Relaxed surfaces of Pt2W2C (P63/mmc)

Miller indices refer to the conventional cell with roughly a = 2.9 Å, c = 19.0 Å. A slab's termination, or an adsorbate's site, needn't be the most stable one. Unless it was free, the lattice is the bulk crystal's, which may come from another functional.

A (0001) slab with F added as an adsorbate (C14FPt28W28), relaxed in r2SCAN with the first 35 atoms held:
71
Lattice="-1.4346 7.4544 0 -7.173 2.4848 0 0 0 31.2953" pbc="T T F"
Pt -1.435 0.828 6.153
Pt -5.738 3.313 6.153
Pt -2.869 3.313 6.153
Pt -7.173 5.798 6.153
Pt -4.304 5.798 6.153
Pt -1.435 5.798 6.153
Pt -5.738 8.283 6.153
W 0 0 8.267
W -4.304 2.485 8.267
W -1.435 2.485 8.267
W -5.738 4.97 8.267
W -2.869 4.97 8.267
W -7.173 7.454 8.267
W -4.304 7.454 8.267
C -1.435 0.828 9.662
C -5.738 3.313 9.662
C -2.869 3.313 9.662
C -7.173 5.798 9.662
C -4.304 5.798 9.662
C -1.435 5.798 9.662
C -5.738 8.283 9.662
W 0 0 11.052
W -4.304 2.485 11.052
W -1.435 2.485 11.052
W -5.738 4.97 11.052
W -2.869 4.97 11.052
W -7.173 7.454 11.052
W -4.304 7.454 11.052
Pt -1.435 0.828 13.201
Pt -5.738 3.313 13.201
Pt -2.869 3.313 13.201
Pt -7.173 5.798 13.201
Pt -4.304 5.798 13.201
Pt -1.435 5.798 13.201
Pt -5.738 8.283 13.201
Pt -2.868 1.656 15.594
Pt -7.172 4.141 15.596
Pt -4.302 4.14 15.594
Pt -1.433 4.143 15.594
Pt -5.738 6.626 15.594
Pt -2.869 6.626 15.594
Pt -7.172 9.112 15.594
W -4.3 2.484 17.738
W -1.434 2.486 17.733
W -5.736 4.97 17.733
W -2.868 4.97 17.739
W -7.172 7.457 17.738
W -4.304 7.453 17.738
W -1.434 7.453 17.733
C -2.865 1.653 19.129
C -7.172 4.141 19.122
C -4.303 4.138 19.13
C -1.431 4.143 19.129
C -5.741 6.626 19.129
C -2.871 6.628 19.13
C -7.17 9.115 19.129
W -7.172 2.494 20.518
W -4.3 2.486 20.528
W -1.425 2.48 20.518
W -5.745 4.965 20.518
W -2.867 4.97 20.538
W -7.174 7.455 20.528
W -4.303 7.452 20.528
Pt -2.88 1.661 22.628
Pt -7.167 4.139 22.625
Pt -4.286 4.139 22.625
Pt -1.439 4.154 22.627
Pt -5.727 6.639 22.628
Pt -2.879 6.615 22.626
Pt -7.17 9.094 22.627
F -7.159 4.136 24.617

A (0001) slab with F added as an adsorbate (C14FPt28W28), relaxed in r2SCAN with the first 35 atoms held:
71
Lattice="-1.4346 7.4544 0 -7.173 2.4848 0 0 0 31.2953" pbc="T T F"
Pt -1.435 0.828 6.153
Pt -5.738 3.313 6.153
Pt -2.869 3.313 6.153
Pt -7.173 5.798 6.153
Pt -4.304 5.798 6.153
Pt -1.435 5.798 6.153
Pt -5.738 8.283 6.153
W 0 0 8.267
W -4.304 2.485 8.267
W -1.435 2.485 8.267
W -5.738 4.97 8.267
W -2.869 4.97 8.267
W -7.173 7.454 8.267
W -4.304 7.454 8.267
C -1.435 0.828 9.662
C -5.738 3.313 9.662
C -2.869 3.313 9.662
C -7.173 5.798 9.662
C -4.304 5.798 9.662
C -1.435 5.798 9.662
C -5.738 8.283 9.662
W 0 0 11.052
W -4.304 2.485 11.052
W -1.435 2.485 11.052
W -5.738 4.97 11.052
W -2.869 4.97 11.052
W -7.173 7.454 11.052
W -4.304 7.454 11.052
Pt -1.435 0.828 13.201
Pt -5.738 3.313 13.201
Pt -2.869 3.313 13.201
Pt -7.173 5.798 13.201
Pt -4.304 5.798 13.201
Pt -1.435 5.798 13.201
Pt -5.738 8.283 13.201
Pt -2.902 1.644 15.597
Pt -7.208 4.127 15.597
Pt -4.338 4.128 15.593
Pt -1.469 4.127 15.594
Pt -5.771 6.613 15.594
Pt -2.904 6.614 15.597
Pt -7.208 9.098 15.594
W -4.338 2.471 17.738
W -1.47 2.473 17.735
W -5.775 4.954 17.738
W -2.906 4.957 17.738
W -7.209 7.44 17.736
W -4.342 7.44 17.735
W -1.469 7.439 17.735
C -2.904 1.643 19.131
C -7.209 4.127 19.13
C -4.34 4.127 19.127
C -1.47 4.132 19.127
C -5.779 6.61 19.126
C -2.906 6.612 19.13
C -7.205 9.094 19.126
W -4.338 2.474 20.538
W -1.469 2.478 20.517
W -5.773 4.952 20.537
W -2.909 4.957 20.537
W -7.209 7.44 20.526
W -4.348 7.437 20.516
W -1.464 7.434 20.514
Pt -2.905 1.651 22.603
Pt -7.208 4.113 22.603
Pt -4.339 4.129 22.65
Pt -1.469 4.141 22.63
Pt -5.79 6.605 22.631
Pt -2.911 6.626 22.602
Pt -7.194 9.084 22.63
F -1.419 0.751 24.338

A (0001) slab with F added as an adsorbate (C14FPt28W28), relaxed in r2SCAN with the first 35 atoms held:
71
Lattice="-1.4346 7.4544 0 -7.173 2.4848 0 0 0 31.2953" pbc="T T F"
Pt -1.435 0.828 6.153
Pt -5.738 3.313 6.153
Pt -2.869 3.313 6.153
Pt -7.173 5.798 6.153
Pt -4.304 5.798 6.153
Pt -1.435 5.798 6.153
Pt -5.738 8.283 6.153
W 0 0 8.267
W -4.304 2.485 8.267
W -1.435 2.485 8.267
W -5.738 4.97 8.267
W -2.869 4.97 8.267
W -7.173 7.454 8.267
W -4.304 7.454 8.267
C -1.435 0.828 9.662
C -5.738 3.313 9.662
C -2.869 3.313 9.662
C -7.173 5.798 9.662
C -4.304 5.798 9.662
C -1.435 5.798 9.662
C -5.738 8.283 9.662
W 0 0 11.052
W -4.304 2.485 11.052
W -1.435 2.485 11.052
W -5.738 4.97 11.052
W -2.869 4.97 11.052
W -7.173 7.454 11.052
W -4.304 7.454 11.052
Pt -1.435 0.828 13.201
Pt -5.738 3.313 13.201
Pt -2.869 3.313 13.201
Pt -7.173 5.798 13.201
Pt -4.304 5.798 13.201
Pt -1.435 5.798 13.201
Pt -5.738 8.283 13.201
Pt -2.868 1.657 15.595
Pt -7.173 4.141 15.597
Pt -4.304 4.141 15.595
Pt -1.435 4.142 15.595
Pt -5.738 6.626 15.594
Pt -2.869 6.626 15.597
Pt -7.173 9.111 15.597
W 0 0 17.732
W -4.302 2.485 17.738
W -1.436 2.486 17.738
W -5.738 4.971 17.738
W -2.87 4.968 17.738
W -7.172 7.454 17.738
W -4.305 7.454 17.738
C -2.866 1.654 19.13
C -7.173 4.147 19.128
C -4.308 4.14 19.13
C -1.434 4.146 19.13
C -5.738 6.626 19.128
C -2.874 6.623 19.128
C -7.168 9.109 19.128
W 0 0 20.499
W -4.301 2.479 20.532
W -1.431 2.49 20.532
W -5.742 4.973 20.529
W -2.876 4.97 20.532
W -4.305 7.449 20.529
W -7.168 7.456 20.529
Pt -2.87 1.659 22.626
Pt -7.169 4.12 22.607
Pt -4.301 4.141 22.626
Pt -1.437 4.139 22.626
Pt -5.738 6.626 22.645
Pt -2.853 6.64 22.607
Pt -7.193 9.118 22.607
F 0 0 24.37
